Relaxed structures: Fm-3m Cu(100) on Pnma Sr2Si(100)

15 cells of Cu(100) on 2 of Sr2Si(100), with [035] along [010]; the film is strained by +4.6% and −2.0% in the plane and −1.9% along its normal. The learned potential PET-MAD placed the film on the substrate, for up to three pairs of terminations. DFT then relaxed up to 6 Å on each side of the interface, with the rest of the substrate held and the rest of the film rigid, and the same atoms of each slab alone.

The interface (Cu105Si24Sr48), relaxed in r2SCAN+rVV10:
177
Lattice="-10.2409 0 0 -5.1204 -9.5599 0 0 0 48" pbc="T T F"
Sr -8.96 -1.88 6.504
Sr -3.839 -1.88 6.504
Sr -8.963 -5.807 6.997
Sr -3.842 -5.807 6.997
Si -11.517 -3.725 7.767
Si -6.396 -3.725 7.767
Si -14.08 -8.613 8.19
Si -8.959 -8.613 8.19
Sr -6.398 -0.6 8.847
Sr -1.278 -0.6 8.847
Sr -11.515 -6.458 9.828
Sr -6.395 -6.458 9.828
Sr -8.954 -3.118 10.172
Sr -3.834 -3.118 10.172
Sr -14.082 -8.832 11.342
Sr -8.962 -8.832 11.342
Si -6.4 -0.981 12.05
Si -1.28 -0.981 12.05
Si -8.961 -5.761 12.107
Si -3.84 -5.761 12.107
Sr -11.521 -4.036 12.871
Sr -6.4 -4.036 12.871
Sr -11.521 -7.883 13.946
Sr -6.4 -7.883 13.946
Sr -8.961 -1.676 14.256
Sr -3.84 -1.676 14.256
Sr -8.961 -5.524 15.33
Sr -3.84 -5.524 15.33
Si -11.521 -3.799 16.095
Si -6.4 -3.799 16.095
Si -14.081 -8.579 16.152
Si -8.961 -8.579 16.152
Sr -6.401 -0.744 16.917
Sr -1.28 -0.744 16.917
Sr -11.521 -6.456 17.991
Sr -6.4 -6.456 17.991
Sr -8.961 -3.103 18.301
Sr -3.84 -3.103 18.301
Sr -14.081 -8.816 19.376
Sr -8.961 -8.816 19.376
Si -6.4 -0.981 20.141
Si -1.28 -0.981 20.141
Si -8.961 -5.761 20.197
Si -3.84 -5.761 20.197
Sr -11.521 -4.036 20.962
Sr -6.4 -4.036 20.962
Sr -11.521 -7.883 22.037
Sr -6.4 -7.883 22.037
Sr -8.961 -1.676 22.347
Sr -3.84 -1.676 22.347
Sr -8.961 -5.524 23.421
Sr -3.84 -5.524 23.421
Si -14.081 -8.579 24.243
Si -8.961 -8.579 24.243
Si -11.521 -3.799 24.186
Si -6.4 -3.799 24.186
Sr -6.406 -0.711 24.943
Sr -1.273 -0.662 25.253
Sr -11.554 -6.519 25.888
Sr -6.366 -6.535 25.912
Sr -9.024 -3.198 26.145
Sr -3.755 -3.233 26.278
Sr -9.11 -9.119 27.81
Si -8.956 -5.783 27.785
Sr -13.943 -9.136 28.154
Si -3.843 -5.728 28.213
Si -1.33 -0.758 28.551
Sr -6.504 -3.733 28.826
Sr -11.392 -3.742 28.893
Sr -6.524 -7.221 29.243
Sr -11.398 -7.077 29.307
Si -6.313 -0.705 29.605
Cu -3.818 -5.491 30.761
Cu -10.307 -0.965 30.92
Cu -2.43 -0.468 30.915
Cu -9.907 -9.263 31.136
Cu -7.931 -1.723 31.077
Cu -5.443 -2.244 31.228
Cu -12.441 -8.831 31.278
Cu -8.588 -4.212 31.287
Cu -3.088 -2.986 31.292
Cu -4.482 -7.977 31.371
Cu -9.187 -6.654 31.377
Cu -6.165 -4.841 31.456
Cu -11.634 -5.804 31.59
Cu -10.913 -3.477 31.564
Cu -6.86 -7.298 31.804
Cu -10.803 -7.714 32.942
Cu -5.999 -9.097 32.997
Cu -8.468 -8.485 32.969
Cu -13.154 -7.033 32.976
Cu -4.635 -3.809 33.016
Cu -7.026 -3.135 32.99
Cu -9.367 -2.454 32.992
Cu -1.584 -1.852 33.005
Cu -3.94 -1.314 32.964
Cu -6.333 -0.676 33.022
Cu -8.764 -0.076 33.005
Cu -5.189 -6.304 33.1
Cu -7.71 -5.625 33.182
Cu -10.045 -5.08 33.178
Cu -12.555 -4.393 33.159
Cu -6.843 -7.377 34.719
Cu -9.943 -9.276 34.779
Cu -12.318 -8.611 34.752
Cu -4.457 -7.994 34.774
Cu -9.246 -6.776 34.772
Cu -11.629 -6.093 34.78
Cu -3.763 -5.419 34.824
Cu -6.146 -4.741 34.816
Cu -8.544 -4.062 34.823
Cu -10.946 -3.457 34.783
Cu -3.109 -2.825 34.822
Cu -5.485 -2.231 34.775
Cu -7.863 -1.572 34.797
Cu -10.266 -0.969 34.813
Cu -2.423 -0.328 34.802
Cu -5.996 -8.922 36.542
Cu -8.385 -8.285 36.542
Cu -10.775 -7.648 36.542
Cu -13.164 -7.01 36.542
Cu -5.313 -6.373 36.542
Cu -7.702 -5.736 36.542
Cu -10.092 -5.098 36.542
Cu -12.481 -4.461 36.542
Cu -4.63 -3.824 36.542
Cu -7.02 -3.187 36.542
Cu -9.409 -2.549 36.542
Cu -1.558 -1.912 36.542
Cu -3.947 -1.274 36.542
Cu -6.337 -0.637 36.542
Cu -8.726 0 36.542
Cu -9.921 -9.241 38.26
Cu -12.311 -8.604 38.26
Cu -4.46 -7.966 38.26
Cu -6.849 -7.329 38.26
Cu -9.239 -6.692 38.26
Cu -11.628 -6.054 38.26
Cu -3.777 -5.417 38.26
Cu -6.166 -4.78 38.26
Cu -8.556 -4.143 38.26
Cu -10.945 -3.505 38.26
Cu -3.094 -2.868 38.26
Cu -5.484 -2.231 38.26
Cu -7.873 -1.593 38.26
Cu -10.263 -0.956 38.26
Cu -2.411 -0.319 38.26
Cu -5.997 -8.925 40.008
Cu -8.386 -8.287 40.008
Cu -10.776 -7.65 40.008
Cu -13.165 -7.013 40.008
Cu -5.314 -6.375 40.008
Cu -7.704 -5.738 40.008
Cu -10.093 -5.101 40.008
Cu -12.483 -4.463 40.008
Cu -4.631 -3.826 40.008
Cu -7.021 -3.189 40.008
Cu -9.411 -2.551 40.008
Cu -1.559 -1.914 40.008
Cu -3.949 -1.277 40.008
Cu -6.338 -0.639 40.008
Cu -8.728 -0.002 40.008
Cu -9.921 -9.244 41.693
Cu -12.311 -8.607 41.693
Cu -4.459 -7.969 41.693
Cu -6.849 -7.332 41.693
Cu -9.238 -6.695 41.693
Cu -11.628 -6.057 41.693
Cu -3.777 -5.42 41.693
Cu -6.166 -4.783 41.693
Cu -8.556 -4.146 41.693
Cu -10.945 -3.508 41.693
Cu -3.094 -2.871 41.693
Cu -5.483 -2.233 41.693
Cu -7.873 -1.596 41.693
Cu -10.263 -0.959 41.693
Cu -2.411 -0.322 41.693

The strained slab of Fm-3m Cu(100) alone (Cu105), relaxed in r2SCAN+rVV10:
105
Lattice="-10.2409 0 0 -5.1204 -9.5599 0 0 0 24" pbc="T T F"
Cu -9.915 -9.225 6.791
Cu -12.305 -8.589 6.791
Cu -4.454 -7.952 6.791
Cu -6.843 -7.315 6.791
Cu -9.233 -6.677 6.791
Cu -11.622 -6.041 6.791
Cu -3.77 -5.401 6.791
Cu -6.16 -4.764 6.791
Cu -8.55 -4.128 6.791
Cu -10.94 -3.492 6.791
Cu -3.088 -2.853 6.792
Cu -5.477 -2.215 6.791
Cu -7.866 -1.577 6.791
Cu -10.257 -0.941 6.791
Cu -2.405 -0.303 6.791
Cu -13.841 -9.545 8.492
Cu -5.99 -8.908 8.491
Cu -8.379 -8.27 8.492
Cu -10.769 -7.633 8.492
Cu -13.159 -6.995 8.491
Cu -5.307 -6.358 8.49
Cu -7.696 -5.72 8.491
Cu -10.086 -5.084 8.492
Cu -12.476 -4.447 8.492
Cu -4.624 -3.809 8.491
Cu -7.014 -3.171 8.491
Cu -9.403 -2.534 8.49
Cu -1.552 -1.897 8.491
Cu -3.941 -1.258 8.491
Cu -6.331 -0.622 8.491
Cu -6.843 -7.314 10.25
Cu -10.94 -3.49 10.25
Cu -3.088 -2.852 10.25
Cu -5.478 -2.215 10.25
Cu -9.915 -9.226 10.251
Cu -12.305 -8.588 10.25
Cu -4.454 -7.951 10.25
Cu -9.232 -6.676 10.25
Cu -11.622 -6.04 10.251
Cu -3.771 -5.402 10.251
Cu -6.161 -4.764 10.25
Cu -8.55 -4.127 10.25
Cu -7.867 -1.578 10.25
Cu -10.257 -0.941 10.25
Cu -2.405 -0.304 10.251
Cu -13.841 -9.544 12.001
Cu -5.99 -8.907 12.001
Cu -8.379 -8.27 12.001
Cu -10.769 -7.633 12.001
Cu -13.158 -6.995 12.001
Cu -5.307 -6.358 12.001
Cu -7.696 -5.72 12.001
Cu -10.086 -5.083 12.001
Cu -12.476 -4.446 12.001
Cu -4.624 -3.808 12.001
Cu -7.014 -3.171 12.001
Cu -9.403 -2.534 12.001
Cu -1.552 -1.896 12.001
Cu -3.942 -1.259 12.001
Cu -6.331 -0.622 12.001
Cu -9.915 -9.226 13.72
Cu -12.305 -8.588 13.72
Cu -4.454 -7.951 13.72
Cu -6.843 -7.314 13.72
Cu -9.233 -6.677 13.72
Cu -11.622 -6.039 13.72
Cu -3.771 -5.402 13.72
Cu -6.16 -4.765 13.72
Cu -8.55 -4.127 13.72
Cu -10.939 -3.49 13.72
Cu -3.088 -2.853 13.72
Cu -5.478 -2.215 13.72
Cu -7.867 -1.578 13.72
Cu -10.257 -0.941 13.72
Cu -2.405 -0.303 13.72
Cu -13.842 -9.547 15.468
Cu -5.991 -8.909 15.468
Cu -8.38 -8.272 15.468
Cu -10.77 -7.635 15.468
Cu -13.16 -6.997 15.468
Cu -5.308 -6.36 15.468
Cu -7.698 -5.723 15.468
Cu -10.087 -5.085 15.468
Cu -12.477 -4.448 15.468
Cu -4.625 -3.811 15.468
Cu -7.015 -3.174 15.468
Cu -9.405 -2.536 15.468
Cu -1.553 -1.899 15.468
Cu -3.943 -1.261 15.468
Cu -6.332 -0.624 15.468
Cu -9.915 -9.229 17.152
Cu -12.305 -8.591 17.152
Cu -4.453 -7.954 17.152
Cu -6.843 -7.317 17.152
Cu -9.233 -6.679 17.152
Cu -11.622 -6.042 17.152
Cu -3.771 -5.405 17.152
Cu -6.16 -4.768 17.152
Cu -8.55 -4.13 17.152
Cu -10.939 -3.493 17.152
Cu -3.088 -2.856 17.152
Cu -5.478 -2.218 17.152
Cu -7.867 -1.581 17.152
Cu -10.257 -0.944 17.152
Cu -2.405 -0.306 17.152
